Relaxed crystal structures

CsTiBr3 (P63/mmc), relaxed in r2SCAN:
{"group": "P6_3/mmc", "cell": {"a": 7.729, "c": 6.342}, "sites": [["Cs", "2c", "1/3", "2/3", 0.25], ["Ti", "2a", 0, 0, 0], ["Br", "6h", 0.8377, 0.6754, 0.25]]}

CsTi4Hg4 (Cmmm), relaxed in r2SCAN:
{"group": "Cmmm", "cell": {"a": 4.272, "b": 24.842, "c": 4.272}, "sites": [["Cs", "2a", 0, 0, 0], ["Hg", "4j", 0, 0.131, 0.5], ["Hg", "4i", 0, 0.3691, 0], ["Ti", "4i", 0, 0.2141, 0], ["Ti", "4j", 0, 0.2862, 0.5]]}

TiHg (P4/nmm), relaxed in r2SCAN:
{"group": "P4/nmm", "origin": 2, "cell": {"a": 2.94, "c": 8.794}, "sites": [["Ti", "2c", 0.25, 0.25, 0.6102], ["Hg", "2c", 0.25, 0.25, 0.1407]]}

CsPdBr3 (Pm-3m), relaxed in r2SCAN:
{"group": "Pm-3m", "cell": {"a": 5.273}, "sites": [["Cs", "1a", 0, 0, 0], ["Pd", "1b", 0.5, 0.5, 0.5], ["Br", "3c", 0, 0.5, 0.5]]}

CsAuBr3 (Pm-3m), relaxed in r2SCAN:
{"group": "Pm-3m", "cell": {"a": 5.409}, "sites": [["Cs", "1a", 0, 0, 0], ["Au", "1b", 0.5, 0.5, 0.5], ["Br", "3c", 0, 0.5, 0.5]]}

CsCuBr3 (Pm-3m), relaxed in r2SCAN:
{"group": "Pm-3m", "cell": {"a": 5.214}, "sites": [["Cs", "1a", 0, 0, 0], ["Cu", "1b", 0.5, 0.5, 0.5], ["Br", "3c", 0, 0.5, 0.5]]}

CsRhBr3 (Pm-3m), relaxed in r2SCAN:
{"group": "Pm-3m", "cell": {"a": 5.259}, "sites": [["Cs", "1a", 0, 0, 0], ["Rh", "1b", 0.5, 0.5, 0.5], ["Br", "3c", 0, 0.5, 0.5]]}

CsRhBr3 (Pm-3m), no spin, relaxed in r2SCAN:
{"group": "Pm-3m", "cell": {"a": 5.219}, "sites": [["Cs", "1a", 0, 0, 0], ["Rh", "1b", 0.5, 0.5, 0.5], ["Br", "3c", 0, 0.5, 0.5]]}

CsPtBr3 (Pm-3m), relaxed in r2SCAN:
{"group": "Pm-3m", "cell": {"a": 5.27}, "sites": [["Cs", "1a", 0, 0, 0], ["Pt", "1b", 0.5, 0.5, 0.5], ["Br", "3c", 0, 0.5, 0.5]]}
